Relaxed structures: CuPd(110) on BaWO4(001) (scheelite structure)

The metal film is strained to fit the substrate, and the learned potential PET-MAD placed it. DFT then relaxed the substrate's upper half and the film's two nearest planes, with the rest of the film rigid.

The interface (12 Ba, 32 Cu, 48 O, 32 Pd and 12 W atoms), relaxed in r2SCAN+rVV10:
136
Lattice="5.6148 0 0 0 16.8443 0 0 0 31.0127" pbc="T T F"
O 4.816 1.609 5.5
O 0.796 4.017 5.501
O 4.816 7.224 5.5
O 0.796 9.631 5.501
O 4.816 12.839 5.5
O 0.796 15.246 5.501
Ba 2.811 0 6.404
Ba 2.811 5.615 6.404
Ba 2.811 11.229 6.404
W 0.002 2.81 6.517
W 0.002 8.425 6.517
W 0.002 14.04 6.517
O 1.304 1.982 7.453
O 4.321 3.636 7.463
O 1.304 7.596 7.453
O 4.321 9.251 7.463
O 1.304 13.211 7.453
O 4.321 14.866 7.463
O 4.326 0.741 8.534
O 1.295 4.875 8.536
O 4.326 6.356 8.534
O 1.295 10.49 8.536
O 4.326 11.971 8.534
O 1.295 16.105 8.536
W 0.001 0 9.524
Ba 2.808 2.807 9.549
W 0.001 5.614 9.524
Ba 2.808 8.421 9.549
W 0.001 11.229 9.524
Ba 2.808 14.036 9.549
O 0.719 1.291 10.527
O 4.896 4.324 10.527
O 0.719 6.906 10.527
O 4.896 9.938 10.527
O 0.719 12.521 10.527
O 4.896 15.553 10.527
O 3.522 1.281 11.75
O 3.537 6.887 11.717
O 2.079 9.955 11.721
O 2.091 15.563 11.749
O 2.113 4.333 11.751
O 3.5 12.512 11.75
Ba 0.029 2.817 12.69
Ba 0 8.424 12.661
Ba 5.582 14.029 12.689
W 2.805 0.001 12.761
W 2.838 5.617 12.751
W 2.777 11.229 12.752
O 4.147 4.903 13.741
O 1.567 6.385 13.744
O 4.051 10.467 13.746
O 1.469 11.944 13.743
O 1.518 0.743 13.757
O 4.092 16.105 13.758
O 4.171 2.061 14.812
O 1.587 3.648 14.802
O 4.171 7.716 14.802
O 1.438 9.129 14.813
O 4.029 13.211 14.812
O 1.439 14.793 14.802
W 2.808 8.423 15.728
W 2.881 2.866 15.758
W 2.726 13.995 15.756
Ba 5.61 0.001 15.928
Ba 0.043 5.697 15.916
Ba 5.57 11.158 15.92
O 2.111 1.605 16.744
O 3.481 15.262 16.746
O 3.655 4.108 16.79
O 2.191 7.121 16.77
O 3.432 9.721 16.77
O 1.95 12.758 16.791
Cu 4.095 4.251 18.891
Cu 1.457 12.697 18.893
Pd 2.739 2.069 19.025
Pd 2.748 6.435 19.003
Pd 2.802 10.516 19.005
Pd 2.814 14.88 19.026
Cu 1.276 0.039 19.131
Cu 4.277 0.064 19.129
Pd 5.571 2.203 19.065
Cu 1.395 4.26 19.06
Pd 5.564 6.315 19.104
Cu 1.265 8.479 19.059
Cu 4.286 8.473 19.052
Pd 5.603 10.637 19.115
Cu 4.158 12.688 19.059
Pd 5.598 14.747 19.055
Pd 2.777 0.08 21.216
Cu 1.381 2.199 21.197
Cu 4.15 2.182 21.174
Pd 2.783 4.291 21.175
Pd 5.553 4.293 21.159
Cu 1.393 6.389 21.201
Cu 4.139 6.405 21.189
Pd 2.776 8.501 21.174
Pd 5.582 8.508 21.239
Cu 1.422 10.605 21.192
Cu 4.15 10.621 21.203
Pd 2.769 12.729 21.176
Pd 5.613 12.708 21.159
Cu 1.392 14.83 21.172
Cu 4.182 14.812 21.196
Pd 5.583 0.089 21.275
Cu 1.372 0.116 23.36
Cu 4.18 0.116 23.36
Pd 2.776 2.221 23.36
Pd 5.583 2.221 23.36
Cu 1.372 4.327 23.36
Cu 4.18 4.327 23.36
Pd 2.776 6.432 23.36
Pd 5.583 6.432 23.36
Cu 1.372 8.538 23.36
Cu 4.18 8.538 23.36
Pd 2.776 10.643 23.36
Pd 5.583 10.643 23.36
Cu 1.372 12.749 23.36
Cu 4.18 12.749 23.36
Pd 2.776 14.854 23.36
Pd 5.583 14.854 23.36
Pd 2.776 0.116 25.457
Pd 5.583 0.116 25.457
Cu 1.372 2.221 25.457
Cu 4.18 2.221 25.457
Pd 2.776 4.327 25.457
Pd 5.583 4.327 25.457
Cu 1.372 6.432 25.457
Cu 4.18 6.432 25.457
Pd 2.776 8.538 25.457
Pd 5.583 8.538 25.457
Cu 1.372 10.643 25.457
Cu 4.18 10.643 25.457
Pd 2.776 12.749 25.457
Pd 5.583 12.749 25.457
Cu 1.372 14.854 25.457
Cu 4.18 14.854 25.457

The strained film alone (32 Cu and 32 Pd atoms), relaxed in r2SCAN+rVV10:
64
Lattice="5.6148 0 0 0 16.8443 0 0 0 31.0127" pbc="T T F"
Cu 1.411 4.268 19.043
Cu 4.131 4.265 19.036
Cu 1.311 8.48 19.043
Cu 4.241 8.479 19.043
Cu 1.421 12.692 19.036
Cu 4.141 12.69 19.044
Cu 1.317 0.054 19.056
Cu 4.237 0.058 19.056
Pd 2.77 2.125 19.059
Pd 5.583 2.195 19.071
Pd 5.583 6.339 19.071
Pd 2.772 6.411 19.058
Pd 2.78 10.548 19.053
Pd 5.584 10.621 19.077
Pd 2.784 14.832 19.064
Pd 5.585 14.763 19.064
Pd 2.777 0.081 21.188
Pd 5.584 0.089 21.226
Cu 1.377 2.192 21.199
Cu 4.171 2.192 21.195
Pd 2.774 4.299 21.208
Pd 5.579 4.295 21.178
Cu 1.373 6.402 21.198
Cu 4.175 6.403 21.194
Pd 2.776 8.504 21.178
Pd 5.583 8.511 21.221
Cu 1.385 10.612 21.194
Cu 4.169 10.612 21.198
Pd 2.777 12.723 21.209
Pd 5.587 12.711 21.179
Cu 1.372 14.823 21.194
Cu 4.184 14.822 21.198
Cu 1.372 0.116 23.36
Cu 4.18 0.116 23.36
Pd 2.776 2.221 23.36
Pd 5.583 2.221 23.36
Cu 1.372 4.327 23.36
Cu 4.18 4.327 23.36
Pd 2.776 6.432 23.36
Pd 5.583 6.432 23.36
Cu 1.372 8.538 23.36
Cu 4.18 8.538 23.36
Pd 2.776 10.643 23.36
Pd 5.583 10.643 23.36
Cu 1.372 12.749 23.36
Cu 4.18 12.749 23.36
Pd 2.776 14.854 23.36
Pd 5.583 14.854 23.36
Pd 2.776 0.116 25.457
Pd 5.583 0.116 25.457
Cu 1.372 2.221 25.457
Cu 4.18 2.221 25.457
Pd 2.776 4.327 25.457
Pd 5.583 4.327 25.457
Cu 1.372 6.432 25.457
Cu 4.18 6.432 25.457
Pd 2.776 8.538 25.457
Pd 5.583 8.538 25.457
Cu 1.372 10.643 25.457
Cu 4.18 10.643 25.457
Pd 2.776 12.749 25.457
Pd 5.583 12.749 25.457
Cu 1.372 14.854 25.457
Cu 4.18 14.854 25.457

The substrate's slab alone (12 Ba, 48 O and 12 W atoms), relaxed in r2SCAN+rVV10:
72
Lattice="5.6148 0 0 0 16.8443 0 0 0 31.0127" pbc="T T F"
O 4.816 1.609 5.5
O 0.796 4.017 5.501
O 4.816 7.224 5.5
O 0.796 9.631 5.501
O 4.816 12.839 5.5
O 0.796 15.246 5.501
Ba 2.811 0 6.404
Ba 2.811 5.615 6.404
Ba 2.811 11.229 6.404
W 0.002 2.81 6.517
W 0.002 8.425 6.517
W 0.002 14.04 6.517
O 1.304 1.982 7.453
O 4.321 3.636 7.463
O 1.304 7.596 7.453
O 4.321 9.251 7.463
O 1.304 13.211 7.453
O 4.321 14.866 7.463
O 4.326 0.741 8.534
O 1.295 4.875 8.536
O 4.326 6.356 8.534
O 1.295 10.49 8.536
O 4.326 11.971 8.534
O 1.295 16.105 8.536
W 0.001 0 9.524
Ba 2.808 2.807 9.549
W 0.001 5.614 9.524
Ba 2.808 8.421 9.549
W 0.001 11.229 9.524
Ba 2.808 14.036 9.549
O 0.719 1.291 10.527
O 4.896 4.324 10.527
O 0.719 6.906 10.527
O 4.896 9.938 10.527
O 0.719 12.521 10.527
O 4.896 15.553 10.527
O 3.524 1.269 11.713
O 2.091 4.349 11.711
O 3.524 6.884 11.713
O 2.091 9.963 11.711
O 3.524 12.498 11.713
O 2.091 15.578 11.711
W 2.808 0.001 12.736
Ba 0.001 2.808 12.667
W 2.808 5.615 12.736
Ba 0.001 8.423 12.667
W 2.808 11.23 12.736
Ba 0.001 14.038 12.667
O 1.513 0.76 13.712
O 4.108 4.859 13.71
O 1.513 6.375 13.712
O 4.108 10.473 13.71
O 1.513 11.99 13.712
O 4.108 16.088 13.71
O 1.518 3.65 14.749
O 1.518 9.265 14.749
O 1.518 14.879 14.749
O 4.106 1.972 14.759
O 4.106 7.587 14.759
O 4.106 13.202 14.759
W 2.809 2.813 15.693
W 2.809 8.428 15.693
W 2.809 14.042 15.693
Ba 0.003 0.002 15.827
Ba 0.003 5.617 15.827
Ba 0.003 11.232 15.827
O 2.003 1.622 16.715
O 3.608 4.01 16.714
O 2.002 7.236 16.715
O 3.608 9.625 16.714
O 2.003 12.851 16.715
O 3.608 15.239 16.714

The strained film alone (32 Cu and 32 Pd atoms), relaxed in r2SCAN+rVV10:
64
Lattice="5.6148 0 0 0 16.8443 0 0 0 31.0127" pbc="T T F"
Cu 1.632 0.28 18.814
Cu 4.44 0.28 18.814
Pd 0.229 2.385 18.839
Pd 3.036 2.385 18.839
Cu 1.632 4.491 18.814
Cu 4.44 4.491 18.814
Pd 0.229 6.596 18.839
Pd 3.036 6.596 18.839
Cu 1.632 8.702 18.814
Cu 4.44 8.702 18.814
Pd 0.229 10.808 18.839
Pd 3.036 10.808 18.839
Cu 1.632 12.913 18.814
Cu 4.44 12.913 18.814
Pd 0.229 15.019 18.839
Pd 3.036 15.019 18.839
Pd 0.229 0.278 20.991
Pd 3.036 0.278 20.991
Cu 1.633 2.384 20.984
Cu 4.44 2.384 20.984
Pd 0.229 4.489 20.991
Pd 3.036 4.489 20.991
Cu 1.633 6.595 20.984
Cu 4.44 6.595 20.984
Pd 0.229 8.7 20.991
Pd 3.036 8.7 20.991
Cu 1.633 10.806 20.984
Cu 4.44 10.806 20.984
Pd 0.229 12.911 20.991
Pd 3.036 12.911 20.991
Cu 1.633 15.017 20.984
Cu 4.44 15.017 20.984
Cu 1.634 0.278 23.16
Cu 4.441 0.278 23.16
Pd 0.23 2.384 23.16
Pd 3.037 2.384 23.16
Cu 1.634 4.489 23.16
Cu 4.441 4.489 23.16
Pd 0.23 6.595 23.16
Pd 3.037 6.595 23.16
Cu 1.634 8.7 23.16
Cu 4.441 8.7 23.16
Pd 0.23 10.806 23.16
Pd 3.037 10.806 23.16
Cu 1.634 12.912 23.16
Cu 4.441 12.912 23.16
Pd 0.23 15.017 23.16
Pd 3.037 15.017 23.16
Pd 0.23 0.278 25.257
Pd 3.037 0.278 25.257
Cu 1.634 2.384 25.257
Cu 4.441 2.384 25.257
Pd 0.23 4.489 25.257
Pd 3.037 4.489 25.257
Cu 1.634 6.595 25.257
Cu 4.441 6.595 25.257
Pd 0.23 8.7 25.257
Pd 3.037 8.7 25.257
Cu 1.634 10.806 25.257
Cu 4.441 10.806 25.257
Pd 0.23 12.912 25.257
Pd 3.037 12.912 25.257
Cu 1.634 15.017 25.257
Cu 4.441 15.017 25.257
